Relaxed structures: FeAl on Si(001)

The contact is strained to fit the semiconductor's face, in one or more orientations, and the learned potential PET-MAD chose the terminations. DFT then relaxed each cell, with the semiconductor's middle held.

A periodic cell with two interfaces (Al32Fe41Si73), relaxed in r2SCAN:
146
Lattice="7.6929 0 0 0 7.6929 0 2.7063 2.6809 37.3157" pbc="T T T"
Si 3.846 1.923 0.68
Si 7.693 1.923 0.68
Si 3.846 5.77 0.68
Si 7.693 5.77 0.68
Si 1.923 1.923 2.04
Si 5.77 1.923 2.04
Si 1.923 5.77 2.04
Si 5.77 5.77 2.04
Si 1.923 3.846 3.4
Si 5.77 3.846 3.4
Si 1.923 7.693 3.4
Si 5.77 7.693 3.4
Si 3.846 3.846 4.76
Si 7.693 3.846 4.76
Si 3.846 7.693 4.76
Si 7.693 7.693 4.76
Si 4.378 5.934 6.163
Si 0.709 6.219 6.389
Si 2.761 0.969 6.625
Si 6.649 1.165 6.594
Si 4.64 2.412 6.591
Si 0.916 2.481 6.602
Si 2.382 4.522 6.619
Si 6.491 4.955 6.667
Fe 2.653 6.524 7.659
Si 6.563 0.737 8.944
Si 0.798 2.71 9.001
Si 4.636 2.723 8.978
Si 6.553 4.565 8.996
Si 4.562 6.527 9.032
Si 2.707 0.724 9.077
Si 2.706 4.609 9.082
Si 0.814 6.544 9.071
Fe 4.646 0.771 10.248
Fe 2.717 2.677 10.244
Fe 6.56 2.668 10.22
Fe 6.541 6.522 10.169
Fe 0.771 0.776 10.281
Fe 0.77 4.604 10.292
Fe 4.637 4.603 10.281
Fe 2.702 6.523 10.352
Al 4.637 2.679 11.798
Al 8.474 2.682 11.81
Al 2.704 4.593 11.835
Al 6.549 4.604 11.795
Al 4.646 6.536 11.803
Al 8.454 6.532 11.816
Al 6.55 8.441 11.784
Al 2.711 8.461 11.823
Fe 2.715 2.676 13.543
Fe 6.547 2.672 13.546
Fe 4.65 4.604 13.537
Fe 8.446 4.602 13.537
Fe 2.713 6.535 13.524
Fe 4.655 8.452 13.542
Fe 8.451 8.452 13.537
Fe 6.544 6.53 13.551
Al 4.626 2.681 15.279
Al 8.478 2.68 15.274
Al 2.703 4.606 15.261
Al 6.55 4.605 15.285
Al 4.627 6.527 15.28
Al 8.477 6.526 15.272
Al 2.706 8.449 15.266
Al 6.553 8.447 15.292
Fe 2.705 2.681 16.887
Fe 6.551 2.682 16.892
Fe 4.623 4.614 16.896
Fe 8.479 4.615 16.893
Fe 2.704 6.527 16.908
Fe 6.552 6.525 16.905
Fe 4.622 8.439 16.898
Fe 8.481 8.438 16.895
Al 4.622 2.68 18.477
Al 8.481 2.68 18.474
Al 2.704 4.609 18.523
Al 6.552 4.617 18.506
Al 2.705 8.445 18.525
Al 6.552 8.437 18.506
Al 4.628 6.527 18.561
Al 8.474 6.527 18.557
Fe 2.705 2.681 20.233
Fe 6.554 2.682 20.223
Fe 4.65 4.519 20.255
Fe 8.454 4.519 20.256
Fe 2.704 6.525 20.264
Fe 6.552 6.526 20.255
Fe 4.651 8.534 20.255
Fe 8.452 8.535 20.256
Al 4.644 6.527 21.914
Al 8.459 6.527 21.919
Al 2.705 4.557 21.976
Al 6.551 4.569 22.007
Al 2.705 8.496 21.974
Al 6.552 8.484 22.006
Al 4.629 2.68 22.058
Al 8.474 2.68 22.061
Fe 2.704 6.527 23.351
Fe 6.553 6.527 23.432
Fe 4.635 4.596 23.553
Fe 8.468 4.598 23.553
Fe 4.635 8.459 23.553
Fe 8.468 8.457 23.553
Fe 2.706 2.68 23.704
Fe 6.552 2.681 23.752
Si 4.628 6.528 24.637
Si 8.474 6.527 24.659
Si 2.705 4.776 24.751
Si 2.704 8.277 24.751
Si 4.631 2.681 24.864
Si 8.473 2.681 24.862
Si 6.552 4.699 24.867
Si 6.552 8.354 24.866
Si 2.707 2.68 26.34
Si 2.707 4.968 27.154
Si 6.557 5.308 27.158
Si 6.557 7.746 27.154
Si 2.709 8.085 27.154
Si 4.664 4.691 28.446
Si 8.446 4.69 28.45
Si 4.664 8.362 28.443
Si 8.448 8.361 28.446
Si 4.646 2.68 29.727
Si 8.454 2.679 29.735
Si 4.621 6.528 29.907
Si 8.488 6.527 29.91
Si 2.71 2.68 31.122
Si 6.549 2.682 31.149
Si 2.709 6.527 31.242
Si 6.554 6.526 31.228
Si 2.706 4.604 32.556
Si 6.553 4.604 32.556
Si 2.706 8.451 32.556
Si 6.553 8.451 32.556
Si 4.63 4.604 33.916
Si 8.476 4.604 33.916
Si 4.63 8.451 33.916
Si 8.476 8.451 33.916
Si 4.63 2.681 35.276
Si 8.476 2.681 35.276
Si 4.63 6.527 35.276
Si 8.476 6.527 35.276
Si 2.706 2.681 36.636
Si 6.553 2.681 36.636
Si 2.706 6.527 36.636
Si 6.553 6.527 36.636
